Relaxed surfaces of Sr4Mg3Al5 (P63/mmc)

Miller indices refer to the conventional cell with roughly a = 6.0 Å, c = 20.0 Å. A slab's termination, or an adsorbate's site, needn't be the most stable one. Unless it was free, the lattice is the bulk crystal's, which may come from another functional.

A (0001) slab (10 Al, 6 Mg and 8 Sr atoms), relaxed in RPBE with the first 12 atoms held:
24
Lattice="6.1422 0 0 -3.0711 5.3193 0 0 0 33.4343" pbc="T T F"
Sr 0 0 6.403
Al 0 3.546 7.233
Sr 3.071 1.773 7.673
Al 0 1.742 9.393
Al -1.562 4.448 9.393
Al 1.562 4.448 9.393
Sr 3.071 1.773 11.207
Al 0 3.546 11.597
Sr 0 0 12.398
Mg 3.071 0 14.444
Mg -1.536 2.66 14.444
Mg 1.536 2.66 14.444
Sr 0 0 16.494
Al 3.071 1.773 17.274
Sr 0 3.546 17.666
Al 1.518 0.876 19.465
Al 4.625 0.876 19.465
Al 3.071 3.567 19.465
Sr 0 3.546 21.252
Al 3.071 1.773 21.64
Sr 0 0 22.477
Mg 3.071 0.049 24.442
Mg 1.578 2.635 24.442
Mg 4.565 2.635 24.442

A (0001) slab with Cl added as an adsorbate (10 Al, 1 Cl, 6 Mg and 8 Sr atoms), relaxed in RPBE with the first 12 atoms held:
25
Lattice="6.1422 0 0 -3.0711 5.3193 0 0 0 33.4343" pbc="T T F"
Mg 3.071 0.049 6.49
Mg 1.578 2.635 6.49
Mg 4.564 2.635 6.49
Sr 0 0 8.454
Al 3.071 1.773 9.299
Sr 0 3.546 9.676
Al 1.51 0.872 11.47
Al 4.632 0.872 11.47
Al 3.071 3.575 11.47
Sr 0 3.546 13.253
Al 3.071 1.773 13.643
Sr 0 0 14.444
Mg -1.532 2.661 16.51
Mg 1.532 2.661 16.51
Mg 0 5.314 16.513
Sr 0 0.007 18.595
Al 0 3.552 19.376
Sr 3.071 1.775 19.771
Al 0 1.709 21.579
Al -1.616 4.452 21.552
Al 1.616 4.452 21.552
Sr 3.071 1.714 23.355
Al 0 3.597 23.612
Sr 3.071 5.114 24.897
Cl 3.071 2.482 26.119

A (0001) slab with Cl added as an adsorbate (10 Al, 1 Cl, 6 Mg and 8 Sr atoms), relaxed in RPBE with the first 12 atoms held:
25
Lattice="6.1422 0 0 -3.0711 5.3193 0 0 0 33.4343" pbc="T T F"
Mg 3.071 0.049 6.49
Mg 1.578 2.635 6.49
Mg 4.564 2.635 6.49
Sr 0 0 8.454
Al 3.071 1.773 9.299
Sr 0 3.546 9.676
Al 1.51 0.872 11.47
Al 4.632 0.872 11.47
Al 3.071 3.575 11.47
Sr 0 3.546 13.253
Al 3.071 1.773 13.643
Sr 0 0 14.444
Mg -1.525 2.666 16.516
Mg 1.537 2.664 16.509
Mg 0.004 5.318 16.509
Sr 0.009 0.005 18.598
Al -0.007 3.542 19.371
Sr 3.064 1.769 19.759
Al 1.616 4.479 21.521
Al -0.036 1.702 21.583
Al -1.615 4.437 21.583
Sr 3.003 1.734 23.323
Al 0.068 3.586 23.609
Sr 2.873 5.205 24.921
Cl 3.727 2.152 26.048

A (0001) slab (10 Al, 6 Mg and 8 Sr atoms), relaxed in RPBE with the first 12 atoms held:
24
Lattice="6.1422 0 0 -3.0711 5.3193 0 0 0 33.4343" pbc="T T F"
Mg 3.071 0.049 6.49
Mg 1.578 2.635 6.49
Mg 4.564 2.635 6.49
Sr 0 0 8.454
Al 3.071 1.773 9.299
Sr 0 3.546 9.676
Al 1.51 0.872 11.47
Al 4.632 0.872 11.47
Al 3.071 3.575 11.47
Sr 0 3.546 13.253
Al 3.071 1.773 13.643
Sr 0 0 14.444
Mg 3.071 0.003 16.499
Mg -1.535 2.664 16.502
Mg 1.535 2.664 16.502
Sr 0 0.006 18.559
Al 0 3.552 19.345
Sr 3.071 1.778 19.737
Al 0 1.735 21.54
Al -1.574 4.461 21.54
Al 1.574 4.461 21.54
Sr 3.071 1.781 23.262
Al 0 3.553 23.701
Sr 0 0.007 24.529

A (0001) slab (20 Al, 12 Mg and 16 Sr atoms), relaxed in r2SCAN+rVV10 with the first 28 atoms held:
48
Lattice="6.0358 0 0 0 10.4543 0 0 0 35.198" pbc="T T F"
Sr 3.018 1.742 12.38
Sr 0 6.97 12.38
Al 0 3.485 12.778
Al 3.018 8.712 12.778
Sr 0 0 13.556
Sr 3.018 5.227 13.556
Mg 3.018 0 15.577
Mg 1.509 2.614 15.577
Mg 4.527 2.614 15.577
Mg 0 5.227 15.577
Mg 1.509 7.841 15.577
Mg 4.527 7.841 15.577
Sr 0 0 17.599
Sr 3.018 5.227 17.599
Al 3.018 1.742 18.377
Al 0 6.97 18.377
Sr 0 3.485 18.775
Sr 3.018 8.712 18.775
Al 1.488 0.859 20.527
Al 4.547 0.859 20.527
Al 3.018 3.508 20.527
Al 1.529 6.086 20.527
Al 4.506 6.086 20.527
Al 0 8.736 20.527
Sr 0 3.485 22.279
Sr 3.018 8.712 22.279
Al 3.018 1.742 22.677
Al 0 6.97 22.677
Sr 0 0.006 7.761
Al 3.018 8.844 8.514
Al 0 3.371 8.613
Sr 0 6.74 8.675
Sr 3.018 2.002 8.754
Al 1.537 4.386 10.629
Al 4.499 4.386 10.629
Al 3.018 6.95 10.555
Al 1.488 9.591 10.636
Al 4.548 9.591 10.636
Al 0 1.685 10.686
Sr 3.018 5.226 23.461
Sr 0 10.444 23.478
Mg 1.534 2.572 25.402
Mg 4.502 2.572 25.402
Mg 0 5.231 25.413
Mg 1.483 7.813 25.403
Mg 4.552 7.813 25.403
Mg 3.018 0.016 25.463
Sr 3.018 5.181 27.372

A (11-24) slab (50 Al, 30 Mg and 40 Sr atoms), relaxed in r2SCAN+rVV10 with the first 32 atoms held:
120
Lattice="10.4543 0 0 0 23.188 0 0 0 28.2834" pbc="T T F"
Sr 6.97 8.039 11.941
Sr 3.485 19.633 11.941
Mg 0 3.738 12.853
Al 1.719 9.535 12.853
Mg 0 15.332 12.853
Al 8.736 21.129 12.853
Sr 6.97 11.031 13.766
Sr 3.485 22.625 13.766
Sr 5.227 5.465 13.906
Sr 5.227 17.059 13.906
Al 3.485 11.371 13.973
Al 6.97 22.965 13.973
Mg 2.614 2.953 14.142
Mg 7.841 2.953 14.142
Al 9.595 8.761 14.124
Mg 2.614 14.547 14.142
Mg 7.841 14.547 14.142
Al 0.859 20.355 14.124
Al 4.368 8.739 14.159
Al 6.086 20.333 14.159
Al 8.712 6.129 14.311
Al 1.742 17.723 14.311
Sr 0 0.441 14.378
Sr 0 12.035 14.378
Sr 1.742 6.468 14.518
Sr 8.712 18.062 14.518
Mg 5.227 2.167 15.43
Al 6.946 7.964 15.43
Mg 5.227 13.761 15.43
Al 3.508 19.558 15.43
Sr 1.742 9.46 16.342
Sr 8.712 21.054 16.342
Al 8.591 1.021 8.193
Al 1.864 12.615 8.193
Sr 3.71 2.277 8.4
Sr 6.744 13.871 8.4
Sr 5.321 8.727 8.532
Sr 5.133 20.321 8.532
Sr 10.447 3.607 9.037
Mg 2.72 6.17 9.037
Mg 8.018 6.367 8.974
Sr 0.007 15.201 9.037
Mg 7.734 17.764 9.037
Mg 2.436 17.961 8.974
Al 0.812 0.288 9.058
Al 7.072 2.932 9.082
Al 9.642 11.882 9.058
Al 3.382 14.526 9.082
Al 6.244 0.217 9.224
Sr 1.587 9.531 9.232
Al 4.211 11.811 9.224
Sr 8.867 21.125 9.232
Al 8.593 9.386 9.327
Al 1.861 20.98 9.327
Mg 5.391 5.214 9.986
Mg 5.064 16.808 9.986
Al 6.785 11.123 10.332
Al 3.669 22.717 10.332
Sr 8.792 0.991 11.404
Al 1.845 1.39 11.372
Sr 0.029 7.024 11.351
Sr 1.662 12.585 11.404
Al 8.609 12.984 11.372
Sr 10.426 18.618 11.351
Mg 2.636 4.43 11.467
Mg 7.912 4.547 11.485
Mg 7.818 16.024 11.467
Mg 2.542 16.141 11.485
Al 4.329 10.3 11.554
Al 9.621 10.344 11.628
Al 0.833 21.938 11.628
Al 6.125 21.894 11.554
Al 3.453 7.699 11.667
Al 7.001 19.293 11.667
Sr 5.264 2.056 11.821
Sr 5.19 13.65 11.821
Sr 0.056 3.855 16.339
Sr 10.398 15.449 16.339
Mg 7.843 1.379 16.743
Al 3.433 4.466 16.74
Al 4.375 7.118 16.661
Al 9.556 7.175 16.738
Al 8.703 9.79 16.67
Mg 2.611 12.973 16.743
Al 7.021 16.06 16.74
Al 6.08 18.712 16.661
Al 0.898 18.769 16.738
Al 1.752 21.384 16.67
Mg 2.706 1.429 16.85
Mg 7.748 13.023 16.85
Sr 6.943 4.889 16.992
Sr 5.199 10.464 17.024
Sr 3.511 16.483 16.992
Sr 5.255 22.057 17.024
Al 1.739 6.349 17.945
Al 8.715 17.943 17.945
Mg 0.119 0.579 18.125
Mg 10.335 12.173 18.125
Al 8.829 2.985 19.037
Al 9.627 5.591 19.013
Al 3.492 8.157 18.99
Al 1.625 14.579 19.037
Al 0.827 17.185 19.013
Al 6.963 19.751 18.99
Al 4.199 5.577 19.083
Sr 6.895 7.688 19.094
Al 6.256 17.171 19.083
Sr 3.56 19.282 19.094
Sr 5.397 2.391 19.32
Sr 5.057 13.985 19.32
Mg 7.742 11.22 19.368
Mg 2.712 22.814 19.368
Mg 8.044 0.109 19.502
Mg 2.41 11.703 19.502
Sr 0.171 8.726 19.749
Sr 10.284 20.32 19.749
Sr 1.612 3.493 19.82
Sr 8.842 15.087 19.82
Mg 4.875 10.354 20.397
Mg 5.579 21.948 20.397

A (10-11) slab (30 Al, 18 Mg and 24 Sr atoms), relaxed in r2SCAN+rVV10 with the first 33 atoms held:
72
Lattice="6.0358 0 0 3.0179 20.4764 0 0 0 30.6141" pbc="T T F"
Sr 3.018 6.282 12.264
Al 3.018 13.461 12.382
Sr 6.036 1.312 12.754
Mg 6.036 8.237 12.78
Sr 6.036 15.161 12.806
Mg 4.527 18.475 12.78
Mg 7.545 18.475 12.78
Al 3.018 3.012 13.178
Sr 3.018 10.191 13.296
Sr 6.036 4.7 13.649
Al 3.018 0.483 14.337
Sr 3.018 15.853 14.791
Al 4.506 12.803 14.874
Al 7.565 12.803 14.874
Al 6.036 10.499 15.179
Mg 1.509 7.569 15.307
Mg 4.527 7.569 15.307
Mg 6.036 17.808 15.307
Al 3.018 4.64 15.435
Al 1.488 2.336 15.74
Al 4.547 2.336 15.74
Sr 3.018 19.762 15.823
Al 6.036 14.656 16.277
Sr 3.018 10.438 16.966
Sr 6.036 4.948 17.318
Al 6.036 12.127 17.436
Mg 3.018 6.902 17.834
Mg 4.527 17.14 17.834
Mg 7.545 17.14 17.834
Sr 6.036 20.454 17.808
Sr 3.018 13.827 17.86
Al 6.036 1.678 18.232
Sr 6.036 8.857 18.35
Sr 3.019 2.721 7.597
Mg 4.483 20.053 7.785
Mg 7.588 20.051 7.785
Al 6.035 4.397 8.318
Sr 6.036 11.723 8.257
Sr 3.017 6.217 8.536
Al 6.037 1.804 9.287
Sr 6.036 17.038 9.412
Al 4.505 14.071 10.039
Al 7.566 14.071 10.039
Mg 1.51 8.978 10.146
Mg 4.522 8.981 10.145
Al 3.017 11.793 10.184
Mg 3.018 19.001 10.205
Al 6.039 6.066 10.486
Al 1.52 3.713 10.621
Al 4.517 3.713 10.621
Sr 3.018 0.593 10.754
Al 3.018 16.037 11.214
Sr 6.036 11.701 11.946
Sr 3.018 3.428 18.705
Al 3.017 19.52 19.38
Sr 6.036 14.547 19.786
Al 4.562 11.436 19.985
Al 7.51 11.436 19.984
Al 3.016 9.118 20.184
Mg 1.541 6.244 20.438
Mg 4.496 6.242 20.439
Al 6.035 3.291 20.507
Mg 3.019 16.348 20.489
Al 1.484 1.007 20.572
Al 4.551 1.006 20.571
Sr 6.037 18.524 21.11
Al 3.019 13.366 21.16
Sr 6.038 8.974 22.173
Al 3.019 10.893 22.34
Sr 3.018 3.285 22.487
Mg 6.036 5.237 22.785
Sr 6.036 12.636 22.876

A (10-10) slab (20 Al, 12 Mg and 16 Sr atoms), relaxed in r2SCAN+rVV10:
48
Lattice="6.0358 0 0 0 19.798 0 0 0 25.8543" pbc="T T F"
Sr 0 12.246 7.56
Mg 3.018 10.302 7.716
Sr 0 17.507 7.722
Al 1.544 14.856 8.943
Al 4.492 14.856 8.943
Sr 3.018 3.071 9.212
Sr 3.018 6.802 9.17
Al 0 4.915 9.461
Al 3.018 12.671 9.558
Al 3.018 17.004 9.667
Mg 1.478 9.896 10.247
Mg 4.557 9.896 10.247
Mg 1.52 19.722 10.151
Mg 4.516 19.722 10.151
Al 0 2.71 11.127
Al 0 7.139 11.1
Sr 0 13.029 11.32
Al 3.018 14.806 11.412
Sr 0 16.636 11.356
Al 1.534 4.933 11.843
Al 4.502 4.933 11.843
Sr 3.018 1.948 12.786
Sr 3.018 7.898 12.791
Mg 0 0.025 12.864
Mg 0 9.924 12.99
Sr 3.018 11.847 13.068
Sr 3.018 17.797 13.063
Al 1.534 14.832 14.011
Al 4.502 14.832 14.011
Al 3.018 4.907 14.442
Sr 0 3.13 14.534
Sr 0 6.737 14.498
Al 0 12.609 14.727
Al 0 17.038 14.754
Mg 1.478 19.795 15.608
Mg 4.557 19.795 15.608
Mg 1.52 9.823 15.703
Mg 4.516 9.823 15.703
Al 3.018 7.105 16.187
Al 3.018 2.772 16.297
Al 0 14.814 16.394
Sr 3.018 12.97 16.643
Sr 3.018 16.701 16.684
Al 1.544 4.957 16.912
Al 4.492 4.957 16.912
Mg 3.018 0.403 18.138
Sr 0 7.608 18.132
Sr 0 2.347 18.294

A (0001) slab (10 Al, 6 Mg and 8 Sr atoms), relaxed in r2SCAN+rVV10 with the first 12 atoms held:
24
Lattice="6.0358 0 0 -3.0179 5.2271 0 0 0 33.1763" pbc="T T F"
Sr 3.018 1.742 12.38
Al 0 3.485 12.778
Sr 0 0 13.556
Mg 3.018 0 15.577
Mg -1.509 2.614 15.577
Mg 1.509 2.614 15.577
Sr 0 0 17.599
Al 3.018 1.742 18.377
Sr 0 3.485 18.775
Al 1.488 0.859 20.527
Al 4.547 0.859 20.527
Al 3.018 3.508 20.527
Sr 0 0 7.638
Al 0 3.485 8.465
Sr 3.018 1.742 8.909
Al 0 1.717 10.6
Al -1.531 4.369 10.6
Al 1.531 4.369 10.6
Sr 0 3.485 22.298
Al 3.018 1.742 22.683
Sr 0 0 23.487
Mg 3.018 0.049 25.436
Mg 1.551 2.589 25.436
Mg 4.484 2.589 25.436

A (11-24) slab (50 Al, 30 Mg and 40 Sr atoms), relaxed in r2SCAN+rVV10 with the first 42 atoms held:
120
Lattice="10.4543 0 0 0 23.188 0 0 0 27.3712" pbc="T T F"
Al 4.368 10.332 11.548
Al 6.086 21.926 11.548
Mg 2.614 4.524 11.565
Mg 7.841 4.524 11.565
Al 9.595 10.31 11.583
Mg 2.614 16.118 11.565
Mg 7.841 16.118 11.565
Al 0.859 21.904 11.583
Al 3.485 7.7 11.734
Al 6.97 19.294 11.734
Sr 5.227 2.012 11.801
Sr 5.227 13.606 11.801
Sr 6.97 8.039 11.941
Sr 3.485 19.633 11.941
Mg 0 3.738 12.853
Al 1.719 9.535 12.853
Mg 0 15.332 12.853
Al 8.736 21.129 12.853
Sr 6.97 11.031 13.766
Sr 3.485 22.625 13.766
Sr 5.227 5.465 13.906
Sr 5.227 17.059 13.906
Al 3.485 11.371 13.973
Al 6.97 22.965 13.973
Mg 2.614 2.953 14.142
Mg 7.841 2.953 14.142
Al 9.595 8.761 14.124
Mg 2.614 14.547 14.142
Mg 7.841 14.547 14.142
Al 0.859 20.355 14.124
Al 4.368 8.739 14.159
Al 6.086 20.333 14.159
Al 8.712 6.129 14.311
Al 1.742 17.723 14.311
Sr 0 0.441 14.378
Sr 0 12.035 14.378
Sr 1.742 6.468 14.518
Sr 8.712 18.062 14.518
Mg 5.227 2.167 15.43
Al 6.946 7.964 15.43
Mg 5.227 13.761 15.43
Al 3.508 19.558 15.43
Mg 10.165 7.141 7.882
Mg 0.29 18.735 7.882
Al 8.539 1.053 8.193
Al 1.915 12.647 8.193
Sr 3.639 2.326 8.422
Sr 6.816 13.92 8.422
Sr 5.393 8.706 8.525
Sr 5.061 20.3 8.525
Mg 7.706 5.884 8.831
Mg 2.748 17.478 8.831
Sr 10.392 3.617 9.035
Mg 2.593 6.207 8.981
Sr 0.062 15.211 9.035
Mg 7.861 17.801 8.981
Al 0.767 0.328 9.088
Al 7 2.941 9.098
Al 9.687 11.922 9.088
Al 3.454 14.535 9.098
Al 6.173 0.242 9.193
Al 8.733 9.369 9.23
Al 4.281 11.836 9.193
Al 1.722 20.963 9.23
Sr 1.717 9.618 9.357
Sr 8.738 21.212 9.357
Mg 5.188 5.264 10.14
Mg 5.266 16.858 10.14
Al 6.903 11.1 10.304
Al 3.551 22.694 10.304
Sr 10.423 7.008 11.299
Sr 0.032 18.602 11.299
Sr 8.764 1.005 11.411
Al 1.802 1.408 11.406
Sr 1.69 12.599 11.411
Al 8.653 13.002 11.406
Sr 0.004 3.847 16.374
Sr 1.667 9.49 16.355
Sr 10.45 15.441 16.374
Sr 8.787 21.084 16.355
Al 4.339 7.152 16.656
Al 9.511 7.172 16.747
Al 8.661 9.784 16.659
Al 6.115 18.746 16.656
Al 0.944 18.766 16.747
Al 1.793 21.378 16.659
Mg 2.643 1.432 16.833
Mg 7.777 1.374 16.799
Al 3.389 4.502 16.772
Mg 2.677 12.968 16.799
Mg 7.812 13.026 16.833
Al 7.066 16.096 16.772
Sr 6.898 4.924 17.009
Sr 5.235 10.445 16.978
Sr 3.556 16.518 17.009
Sr 5.22 22.039 16.978
Al 1.641 6.349 17.935
Al 8.813 17.943 17.935
Mg 10.392 0.65 18.262
Mg 0.062 12.244 18.262
Al 3.338 8.214 18.928
Al 7.116 19.808 18.928
Al 9.526 5.615 19.034
Al 0.928 17.209 19.034
Al 8.745 2.992 19.054
Al 4.112 5.659 19.118
Sr 6.796 7.782 19.143
Al 1.709 14.586 19.054
Al 6.342 17.253 19.118
Sr 3.659 19.376 19.143
Sr 5.316 2.421 19.249
Sr 5.138 14.015 19.249
Mg 2.7 11.201 19.303
Mg 7.843 11.255 19.286
Mg 2.611 22.849 19.286
Mg 7.754 22.795 19.303
Sr 1.536 3.54 19.84
Sr 0.064 8.706 19.756
Sr 8.919 15.134 19.84
Sr 10.39 20.3 19.756

A (10-11) slab (30 Al, 18 Mg and 24 Sr atoms), relaxed in r2SCAN+rVV10 with the first 32 atoms held:
72
Lattice="6.0358 0 0 3.0179 20.4764 0 0 0 30.1897" pbc="T T F"
Sr 3.018 6.282 12.264
Al 3.018 13.461 12.382
Sr 6.036 1.312 12.754
Mg 6.036 8.237 12.78
Sr 6.036 15.161 12.806
Mg 4.527 18.475 12.78
Mg 7.545 18.475 12.78
Al 3.018 3.012 13.178
Sr 3.018 10.191 13.296
Sr 6.036 4.7 13.649
Al 3.018 0.483 14.337
Sr 3.018 15.853 14.791
Al 4.506 12.803 14.874
Al 7.565 12.803 14.874
Al 6.036 10.499 15.179
Mg 1.509 7.569 15.307
Mg 4.527 7.569 15.307
Mg 6.036 17.808 15.307
Al 3.018 4.64 15.435
Al 1.488 2.336 15.74
Al 4.547 2.336 15.74
Sr 3.018 19.762 15.823
Al 6.036 14.656 16.277
Sr 3.018 10.438 16.966
Sr 6.036 4.948 17.318
Al 6.036 12.127 17.436
Mg 3.018 6.902 17.834
Mg 4.527 17.14 17.834
Mg 7.545 17.14 17.834
Sr 6.036 20.454 17.808
Sr 3.018 13.827 17.86
Al 6.036 1.678 18.232
Sr 3.02 2.616 7.57
Sr 3.017 16.11 7.723
Mg 4.5 19.858 7.726
Mg 7.57 19.855 7.726
Mg 3.019 9.963 7.821
Sr 6.037 11.932 8.057
Al 6.035 4.322 8.277
Sr 3.016 6.206 8.467
Al 6.037 1.715 9.255
Sr 6.034 17.167 9.758
Al 4.553 14.162 9.989
Al 7.518 14.162 9.989
Al 3.018 11.903 10.067
Mg 1.478 8.943 10.164
Mg 4.559 8.944 10.163
Mg 3.016 19.044 10.238
Al 6.037 6.011 10.451
Al 1.523 3.676 10.586
Al 4.514 3.676 10.587
Sr 3.018 0.595 10.748
Al 3.018 16.066 11.249
Sr 6.035 11.731 11.889
Sr 6.035 8.767 18.396
Sr 3.017 3.457 18.693
Al 3.015 19.536 19.407
Al 4.565 11.414 19.811
Al 7.508 11.415 19.81
Al 3.016 9.104 20.122
Sr 6.037 14.447 20.145
Al 6.036 3.34 20.445
Mg 3.018 16.387 20.436
Mg 1.506 6.239 20.55
Al 1.48 1.049 20.577
Al 4.554 1.05 20.577
Mg 4.532 6.237 20.55
Al 3.021 13.309 21.051
Sr 6.037 18.58 21.093
Sr 6.038 9.391 22.123
Al 3.019 10.945 22.096
Sr 3.017 3.395 22.36

A (10-12) slab (30 Al, 18 Mg and 24 Sr atoms), relaxed in r2SCAN+rVV10 with the first 35 atoms held:
72
Lattice="6.0358 0 0 0 22.3886 0 0 0 30.634" pbc="T T F"
Mg 1.509 7.533 12.322
Mg 4.527 7.533 12.322
Mg 1.509 18.727 12.322
Mg 4.527 18.727 12.322
Al 3.018 10.415 12.859
Sr 0 21.962 13.045
Al 1.488 12.729 13.082
Al 4.547 12.729 13.082
Sr 3.018 4.525 13.689
Sr 0 15.719 13.689
Al 3.018 1.133 13.842
Al 3.018 20.796 14.4
Mg 0 6.313 14.633
Sr 0 9.954 14.586
Mg 3.018 17.507 14.633
Sr 0 2.672 14.681
Al 3.018 14.218 14.867
Al 3.018 11.492 15.425
Sr 3.018 8.1 15.577
Sr 0 19.295 15.577
Sr 0 13.053 16.222
Al 1.488 22.285 16.185
Al 4.547 22.285 16.185
Al 3.018 2.21 16.408
Mg 1.509 5.092 16.945
Mg 4.527 5.092 16.945
Mg 1.509 16.287 16.945
Mg 4.527 16.287 16.945
Al 0 7.975 17.481
Al 1.529 10.288 17.704
Al 4.506 10.288 17.704
Sr 3.018 19.521 17.667
Sr 0 2.084 18.312
Sr 3.018 13.279 18.312
Al 0 21.081 18.464
Mg 1.466 21.384 7.825
Mg 4.57 21.384 7.825
Sr 3.018 2.101 8.34
Al 0 12.909 8.435
Al 1.398 15.092 8.796
Al 4.638 15.092 8.796
Sr 3.018 18.109 8.828
Al 0 3.566 9.425
Sr 3.018 12.338 9.676
Al 0 0.824 9.792
Sr 3.018 5.298 10.025
Mg 0 19.865 9.967
Mg 3.018 8.877 10.179
Al 0 16.766 10.381
Sr 0 10.518 10.861
Sr 3.018 21.72 10.947
Al 0 13.952 10.963
Al 1.526 2.388 11.511
Al 4.51 2.388 11.511
Sr 3.018 15.527 11.667
Al 0 4.697 11.916
Al 0 18.223 18.979
Sr 3.018 7.541 19.1
Sr 3.018 0.254 19.3
Mg 3.018 3.828 19.309
Al 0 11.815 19.379
Mg 0 14.928 19.36
Al 0 9.134 19.986
Sr 0 5.621 20.474
Sr 3.018 16.907 20.469
Al 1.457 19.874 20.594
Al 4.579 19.874 20.594
Sr 3.018 10.675 20.882
Al 0 22.142 20.991
Mg 1.485 2.37 21.7
Mg 4.551 2.37 21.7
Sr 3.018 21.645 22.877

A (10-18) slab (50 Al, 30 Mg and 40 Sr atoms), relaxed in r2SCAN+rVV10 with the first 44 atoms held:
120
Lattice="6.0358 0 0 0 46.2669 0 0 0 26.7423" pbc="T T F"
Al 1.529 0.853 11.502
Al 4.506 0.853 11.502
Sr 0 7.607 11.544
Sr 0 30.74 11.544
Al 3.018 5.699 11.587
Al 3.018 23.209 11.87
Sr 0 3.954 11.972
Al 3.018 40.677 12.173
Mg 1.509 10.834 12.253
Mg 4.527 10.834 12.253
Al 0 27.258 12.332
Mg 1.509 33.967 12.253
Mg 4.527 33.967 12.253
Sr 3.018 17.714 12.533
Al 0 44.725 12.636
Al 0 15.969 12.919
Sr 3.018 14.061 12.962
Al 1.488 20.815 13.003
Al 4.547 20.815 13.003
Sr 3.018 37.195 12.962
Sr 0 39.272 13.279
Mg 3.018 8.472 13.371
Mg 3.018 31.605 13.371
Sr 0 23.938 13.464
Al 1.488 42.395 13.739
Al 4.547 42.395 13.739
Al 0 0.975 13.823
Sr 3.018 2.882 13.781
Sr 3.018 26.016 13.781
Al 0 18.485 14.107
Sr 3.018 45.496 14.209
Al 0 35.953 14.41
Mg 1.509 6.11 14.49
Mg 4.527 6.11 14.49
Mg 1.509 29.243 14.49
Mg 4.527 29.243 14.49
Al 3.018 22.533 14.569
Sr 0 12.989 14.77
Al 3.018 40.001 14.872
Sr 0 9.337 15.198
Al 3.018 11.244 15.156
Al 1.529 16.091 15.24
Al 4.506 16.091 15.24
Sr 0 32.47 15.198
Mg 1.466 43.64 7.815
Mg 4.569 43.64 7.815
Al 3.018 3.878 7.922
Sr 3.018 27.125 7.887
Sr 3.018 0.491 8.432
Al 0 7.799 8.449
Sr 3.018 23.413 8.466
Al 0 25.32 8.505
Sr 0 2.629 8.589
Al 1.541 30.047 8.681
Al 4.495 30.047 8.681
Sr 0 33.033 8.78
Mg 3.018 41.111 8.862
Mg 3.018 18.218 9.046
Sr 3.018 12.371 9.129
Al 1.462 5.572 9.267
Al 4.574 5.572 9.267
Sr 3.018 35.577 9.339
Sr 3.018 8.568 9.467
Al 0 10.309 9.543
Al 0 27.845 9.569
Al 0 45.461 9.895
Mg 1.487 15.625 10.062
Mg 4.548 15.625 10.062
Al 3.018 31.947 10.078
Mg 1.543 38.797 10.067
Mg 4.493 38.797 10.067
Sr 0 22.422 10.33
Al 3.018 3.152 10.517
Sr 0 41.946 10.649
Sr 0 18.795 10.723
Al 3.018 20.697 10.69
Al 1.543 25.498 10.764
Al 4.493 25.498 10.764
Mg 0 13.118 10.92
Sr 3.018 44.016 11.006
Mg 0 36.315 11.122
Sr 3.018 28.55 11.261
Sr 3.018 34.641 15.461
Sr 3.018 19.223 15.643
Mg 0 26.884 15.615
Mg 0 3.917 15.856
Al 1.552 37.694 15.965
Al 4.484 37.694 15.965
Sr 0 44.448 16.046
Al 3.018 42.505 16.08
Al 3.018 13.816 16.223
Sr 0 21.197 16.191
Sr 0 40.795 16.449
Mg 1.472 1.418 16.588
Mg 4.564 1.418 16.588
Al 3.018 31.215 16.624
Mg 1.518 24.406 16.684
Mg 4.518 24.406 16.684
Al 0 17.715 16.795
Al 0 6.684 17.227
Al 0 35.282 17.162
Sr 3.018 8.425 17.29
Sr 3.018 27.614 17.408
Al 1.482 11.433 17.495
Al 4.554 11.433 17.495
Sr 3.018 4.635 17.627
Mg 3.018 22.065 17.812
Mg 3.018 45.325 17.84
Sr 0 30.126 17.92
Al 1.567 33.104 18.031
Al 4.469 33.104 18.031
Sr 0 14.388 18.117
Al 0 37.772 18.21
Al 0 9.212 18.308
Sr 3.018 16.645 18.252
Sr 3.018 39.704 18.351
Al 3.018 13.189 18.822
Sr 3.018 36.02 18.835
Mg 1.559 42.945 18.868
Mg 4.477 42.945 18.868
